Relaxed structures: I4/mmm Nd2O2Te(101) on Cmcm CaSO4(001)

4 cells of Nd2O2Te(101) on 5 of CaSO4(001), with [11-1] along [100]; the film is strained by +2.9% and −4.4% in the plane and +0.8% along its normal. The learned potential PET-MAD placed the film on the substrate, for up to three pairs of terminations. DFT then relaxed up to 6 Å on each side of the interface, with the rest of the substrate held and the rest of the film rigid, and the same atoms of each slab alone.

The interface (30 Ca, 40 Nd, 160 O, 30 S and 20 Te atoms), relaxed in r2SCAN+rVV10:
280
Lattice="5.1884 4.6169 0 -12.8652 9.2339 0 0 0 53.76" pbc="T T F"
O -0.79 0.873 6.782
O -4.899 5.49 6.782
O -0.25 5.49 6.782
O -9.007 10.107 6.782
O -4.359 10.107 6.782
S -1.405 1.568 7.912
O -1.118 3.028 7.893
O -6.996 6.07 7.899
O -2.348 6.07 7.899
O 2.3 6.07 7.899
S -5.513 6.185 7.912
S -0.865 6.185 7.912
O -9.875 7.645 7.893
O -5.226 7.645 7.893
O -0.578 7.645 7.893
O -11.105 10.687 7.899
O -6.456 10.687 7.899
S -9.621 10.802 7.912
S -4.973 10.802 7.912
O -9.335 12.262 7.893
Ca -3.51 3.932 8.002
Ca 1.138 3.932 8.002
Ca -7.619 8.549 8.002
Ca -2.97 8.549 8.002
Ca -7.079 13.166 8.002
O -0.857 0.959 9.157
O -4.965 5.576 9.157
O -0.317 5.576 9.157
O -9.074 10.193 9.157
O -4.425 10.193 9.157
O -3.259 3.661 10.27
O 1.389 3.661 10.27
O -7.367 8.278 10.27
O -2.719 8.278 10.27
O -6.827 12.895 10.27
Ca -0.611 0.687 11.447
Ca -4.719 5.303 11.447
Ca -0.071 5.303 11.447
Ca -8.827 9.921 11.447
Ca -4.179 9.921 11.447
O 1.666 1.557 11.461
S -2.673 3.002 11.459
S 1.976 3.002 11.459
O -1.202 3.141 11.463
O 3.447 3.141 11.463
O -7.091 6.174 11.461
O -2.442 6.174 11.461
O 2.206 6.174 11.461
S -6.781 7.619 11.459
S -2.133 7.619 11.459
O -9.959 7.758 11.463
O -5.31 7.758 11.463
O -0.662 7.758 11.463
O -6.55 10.791 11.461
S -6.241 12.236 11.459
O -3.267 3.671 12.635
O 1.382 3.671 12.635
O -7.375 8.288 12.635
O -2.727 8.288 12.635
O -6.835 12.905 12.635
O -0.842 0.946 13.761
O -4.95 5.563 13.761
O -0.302 5.563 13.761
O -9.058 10.18 13.761
O -4.41 10.18 13.761
S -1.429 1.606 14.941
O -1.122 3.049 14.941
Ca -3.495 3.927 14.941
Ca 1.154 3.927 14.941
O -7.006 6.086 14.941
O -2.358 6.086 14.941
O 2.291 6.086 14.941
S -5.538 6.223 14.941
S -0.889 6.223 14.941
O -9.879 7.666 14.941
O -5.23 7.666 14.941
O -0.582 7.666 14.941
Ca -7.603 8.544 14.941
Ca -2.955 8.544 14.941
O -11.114 10.703 14.941
O -6.466 10.703 14.941
S -9.646 10.84 14.941
S -4.998 10.84 14.941
O -9.339 12.283 14.941
Ca -7.063 13.161 14.941
O -0.842 0.946 16.121
O -4.95 5.563 16.121
O -0.302 5.563 16.121
O -9.058 10.18 16.121
O -4.41 10.18 16.121
O -3.267 3.671 17.247
O 1.382 3.671 17.247
O -7.375 8.288 17.247
O -2.727 8.288 17.247
O -6.835 12.905 17.247
Ca -0.614 0.69 18.427
O 1.662 1.568 18.427
S -2.679 3.011 18.427
S 1.969 3.011 18.427
O -1.211 3.148 18.427
O 3.438 3.148 18.427
Ca -4.722 5.307 18.427
Ca -0.074 5.307 18.427
O -7.095 6.185 18.427
O -2.446 6.185 18.427
O 2.202 6.185 18.427
S -6.788 7.628 18.427
S -2.139 7.628 18.427
O -9.968 7.765 18.427
O -5.319 7.765 18.427
O -0.671 7.765 18.427
Ca -8.831 9.924 18.427
Ca -4.182 9.924 18.427
O -6.555 10.802 18.427
S -6.248 12.245 18.427
O -3.267 3.671 19.606
O 1.382 3.671 19.606
O -7.375 8.288 19.606
O -2.727 8.288 19.606
O -6.835 12.905 19.606
O -0.842 0.946 20.733
O -4.95 5.563 20.733
O -0.302 5.563 20.733
O -9.058 10.18 20.733
O -4.41 10.18 20.733
S -1.425 1.602 21.929
O -1.119 3.053 21.92
Ca -3.482 3.93 21.87
Ca 1.156 3.919 21.933
O -7.022 6.117 21.881
O -2.352 6.097 21.93
O 2.287 6.09 21.923
S -0.878 6.233 21.918
S -5.553 6.254 21.886
O -9.87 7.676 21.897
O -5.234 7.695 21.884
O -0.571 7.681 21.902
Ca -7.616 8.567 21.913
Ca -2.941 8.56 21.897
O -11.118 10.7 21.914
O -6.466 10.707 21.921
S -9.648 10.839 21.922
S -4.995 10.851 21.912
O -9.336 12.283 21.925
Ca -7.07 13.176 21.926
O -0.842 0.942 23.114
O -4.973 5.599 23.078
O -0.278 5.585 23.105
O -9.06 10.171 23.109
O -4.397 10.195 23.101
O 1.346 3.559 24.214
O -3.241 3.809 24.152
O -7.406 8.244 24.242
O -2.645 8.336 24.183
O -6.618 12.871 24.167
Ca -4.579 5.462 25.245
O 3.432 3.119 25.383
S -2.688 3.151 25.353
O -1.217 3.246 25.392
Ca -0.008 5.34 25.417
O -2.289 6.253 25.373
O 2.145 6.332 25.372
S -2.077 7.727 25.419
O -5.34 7.802 25.449
Ca -4.169 9.873 25.374
Ca -8.817 9.995 25.447
O -6.517 10.782 25.416
S -6.213 12.238 25.43
S 1.948 3.035 25.472
O -7.069 6.185 25.531
S -6.821 7.649 25.461
O -0.606 7.944 25.495
Ca -0.729 0.705 25.58
O 1.644 1.581 25.646
O -9.924 7.731 25.635
O -3.261 3.851 26.53
O -6.937 12.916 26.51
O 1.41 3.836 26.568
O -7.429 8.328 26.619
O -2.76 8.329 26.557
O -0.963 1.025 27.74
Nd -2.254 2.601 28.704
Nd -11.864 9.523 28.682
Nd -5.553 4.644 28.773
Nd -8.571 7.279 28.797
O 0.649 7.254 28.894
O -2.536 9.818 28.919
O -5.605 12.117 28.907
Te -8.989 10.499 29.581
Te -2.656 5.654 29.827
Te -5.771 7.972 30.037
Te 0.604 3.352 30.078
O 2.605 6.378 30.794
O -7.247 13.521 30.78
O -9.069 6.603 30.908
O -0.714 8.767 30.872
Nd -6.154 11.41 31.012
Nd 0.27 6.643 31.089
Nd -2.989 9.11 31.119
Nd 3.407 4.311 31.364
Nd -1.708 3.272 32.471
Nd -4.904 5.586 32.476
Nd -8.101 7.935 32.518
Nd -11.374 10.222 32.477
O -3.98 3.44 32.778
O -7.188 5.809 32.824
O -10.434 8.149 32.773
O -0.784 1.153 32.853
Te 1.235 4.316 33.786
Te -1.982 6.624 33.786
Te -5.198 8.933 33.786
Te -8.414 11.241 33.786
O -1.996 2.866 34.753
O -5.212 5.175 34.753
O -8.429 7.483 34.753
O -11.645 9.792 34.753
Nd -1.076 0.793 35.112
Nd -4.292 3.101 35.112
Nd -7.509 5.41 35.112
Nd -10.725 7.718 35.112
Nd -1.004 4.274 36.351
Nd -4.22 6.582 36.351
Nd -7.436 8.891 36.351
Nd -10.653 11.199 36.351
O -0.081 2.195 36.709
O -3.297 4.503 36.709
O -6.513 6.811 36.709
O -9.729 9.12 36.709
Te 1.879 5.355 37.676
Te -1.337 7.663 37.676
Te -4.553 9.972 37.676
Te -7.77 12.28 37.676
O -1.352 3.905 38.642
O -4.568 6.214 38.642
O -7.784 8.522 38.642
O -11.001 10.831 38.642
Nd -0.431 1.832 39.001
Nd -3.648 4.14 39.001
Nd -6.864 6.449 39.001
Nd -10.08 8.757 39.001
Nd 2.857 3.004 40.24
Nd -0.359 5.313 40.24
Nd -3.576 7.621 40.24
Nd -6.792 9.93 40.24
O 0.564 3.233 40.599
O -2.652 5.542 40.599
O -5.868 7.85 40.599
O -9.085 10.159 40.599
Te 2.524 6.394 41.565
Te -0.692 8.702 41.565
Te -3.909 11.011 41.565
Te -7.125 13.319 41.565
O 2.55 2.602 42.583
O -0.667 4.91 42.583
O -3.883 7.219 42.583
O -7.099 9.527 42.583
Nd 0.243 2.764 42.906
Nd -2.973 5.072 42.906
Nd -6.189 7.381 42.906
Nd -9.406 9.689 42.906
Nd 3.526 4.03 44.261
Nd 0.31 6.338 44.261
Nd -2.906 8.647 44.261
Nd -6.123 10.955 44.261
O 1.232 4.194 44.556
O -1.984 6.502 44.556
O -5.2 8.811 44.556
O -8.416 11.119 44.556
Te -2.048 2.712 45.585
Te -5.264 5.021 45.585
Te -8.48 7.329 45.585
Te -11.697 9.638 45.585
O 3.064 3.33 46.56
O -0.152 5.639 46.56
O -3.369 7.947 46.56
O -6.585 10.256 46.56
Nd 0.85 3.63 46.694
Nd -2.366 5.939 46.694
Nd -5.582 8.247 46.694
Nd -8.799 10.556 46.694

The strained slab of I4/mmm Nd2O2Te(101) alone (40 Nd, 40 O and 20 Te atoms), relaxed in r2SCAN+rVV10:
100
Lattice="5.1884 4.6169 0 -12.8652 9.2339 0 0 0 32" pbc="T T F"
Nd -2.145 2.543 7.139
Nd -5.361 4.851 7.139
Nd -8.578 7.16 7.139
Nd -11.794 9.468 7.139
O 4.029 5.139 7.177
O 0.813 7.447 7.177
O -2.403 9.756 7.177
O -5.62 12.064 7.177
Te 0.723 3.384 8.241
Te -2.493 5.693 8.241
Te -5.709 8.001 8.241
Te -8.926 10.31 8.241
O -2.566 1.929 9.205
O -5.783 4.238 9.205
O -8.999 6.546 9.205
O -12.215 8.855 9.205
Nd 3.564 4.449 9.437
Nd 0.348 6.757 9.437
Nd -2.868 9.066 9.437
Nd -6.085 11.374 9.437
Nd -1.586 3.335 10.829
Nd -4.802 5.643 10.829
Nd -8.019 7.952 10.829
Nd -11.235 10.26 10.829
O -0.669 1.204 11.132
O -3.885 3.513 11.132
O -7.101 5.821 11.132
O -10.318 8.13 11.132
Te 1.341 4.341 12.109
Te -1.875 6.65 12.109
Te -5.092 8.958 12.109
Te -8.308 11.267 12.109
O -1.89 2.892 13.075
O -5.106 5.2 13.075
O -8.322 7.509 13.075
O -11.539 9.817 13.075
Nd -0.97 0.818 13.434
Nd -4.186 3.127 13.434
Nd -7.402 5.435 13.434
Nd -10.619 7.744 13.434
Nd -0.898 4.299 14.673
Nd -4.114 6.608 14.673
Nd -7.33 8.916 14.673
Nd -10.546 11.225 14.673
O 0.026 2.22 15.032
O -3.191 4.529 15.032
O -6.407 6.837 15.032
O -9.623 9.146 15.032
Te 1.986 5.38 15.998
Te -1.231 7.689 15.998
Te -4.447 9.997 15.998
Te -7.663 12.306 15.998
O -1.245 3.931 16.965
O -4.462 6.239 16.965
O -7.678 8.548 16.965
O -10.894 10.856 16.965
Nd -0.325 1.857 17.324
Nd -3.542 4.166 17.324
Nd -6.758 6.474 17.324
Nd -9.974 8.783 17.324
Nd 2.963 3.03 18.563
Nd -0.253 5.338 18.563
Nd -3.469 7.647 18.563
Nd -6.686 9.955 18.563
O 0.67 3.259 18.922
O -2.546 5.568 18.922
O -5.762 7.876 18.922
O -8.979 10.185 18.922
Te 2.63 6.419 19.888
Te -0.586 8.728 19.888
Te -3.802 11.036 19.888
Te -7.019 13.345 19.888
O 2.656 2.627 20.906
O -0.56 4.936 20.906
O -3.777 7.244 20.906
O -6.993 9.553 20.906
Nd 0.35 2.789 21.229
Nd -2.867 5.098 21.229
Nd -6.083 7.407 21.229
Nd -9.299 9.715 21.229
Nd 3.633 4.055 22.584
Nd 0.416 6.364 22.584
Nd -2.8 8.672 22.584
Nd -6.016 10.981 22.584
O 1.339 4.219 22.879
O -1.878 6.528 22.879
O -5.094 8.836 22.879
O -8.31 11.145 22.879
Te -1.942 2.738 23.908
Te -5.158 5.046 23.908
Te -8.374 7.355 23.908
Te -11.591 9.663 23.908
O 3.17 3.356 24.883
O -0.046 5.664 24.883
O -3.262 7.973 24.883
O -6.479 10.281 24.883
Nd 0.957 3.656 25.016
Nd -2.26 5.964 25.016
Nd -5.476 8.273 25.016
Nd -8.692 10.581 25.016
